Relaxed structures from a DFT study of one Sc atom on free-standing graphene with a divacancy whose 4 rim atoms are replaced by N

They can include metastable forms and reference structures, such as a clean host or a free molecule. Learned potentials proposed many of the starting structures, and made any amorphous part.

A slab (C66N4Sc), relaxed in r2SCAN+rVV10:
71
Lattice="14.7285 0 0 -7.3642 12.7552 0 0 0 14" pbc="T T F"
C 3.08 3.923 6.531
C 5.535 3.901 6.522
C 1.855 4.63 6.531
C 4.309 4.613 6.5
C 6.762 4.599 6.527
C 1.838 6.04 6.5
C 4.297 6.022 6.479
C 6.753 6.011 6.517
C 0.609 6.745 6.521
C 3.065 6.733 6.479
C 5.523 6.716 6.493
C 7.98 6.719 6.546
C 3.052 8.143 6.493
C 5.506 8.126 6.517
C 0.599 8.157 6.527
C 4.282 8.833 6.517
C 1.827 8.855 6.517
C 1.827 10.272 6.547
C 9.22 0.345 6.589
C 4.279 0.374 6.609
C 6.746 0.356 6.579
C 4.306 1.793 6.583
C 6.765 1.77 6.568
C 9.238 1.76 6.597
C 3.085 2.517 6.587
C 5.535 2.484 6.554
C 8.001 2.472 6.573
C 10.482 2.451 6.619
C -1.818 3.894 6.608
C 0.635 3.931 6.587
C 7.995 3.887 6.558
C 10.458 3.874 6.598
C -0.603 4.627 6.582
C 9.224 4.589 6.572
C 11.675 4.597 6.592
C -3.067 6.022 6.579
C -0.618 6.037 6.553
C 9.213 6.011 6.564
C -1.852 6.745 6.567
C 10.429 6.734 6.577
C 7.965 8.129 6.571
C -4.313 8.159 6.589
C -1.863 8.167 6.573
C 6.727 8.825 6.57
C -3.097 8.882 6.596
C -0.634 8.869 6.558
C 9.18 8.862 6.6
C 4.277 10.239 6.57
C 6.728 10.227 6.641
C -3.121 10.305 6.619
C -0.64 10.284 6.572
C 5.49 10.942 6.641
C -1.877 10.995 6.598
C 0.597 10.986 6.565
C 3.055 10.963 6.571
C -1.859 12.41 6.593
C 0.615 12.4 6.577
C 3.082 12.382 6.6
C 11.701 0.295 6.659
N 1.864 0.438 6.749
C 11.733 1.729 6.663
N -0.555 1.835 6.749
C 1.871 1.815 6.664
C 0.634 2.529 6.664
C 12.959 2.474 6.669
C -5.597 10.282 6.659
N 7.917 10.921 6.73
C -4.371 11.027 6.663
N 5.497 12.318 6.729
C -4.34 12.461 6.669
Sc 7.359 12.749 7.521
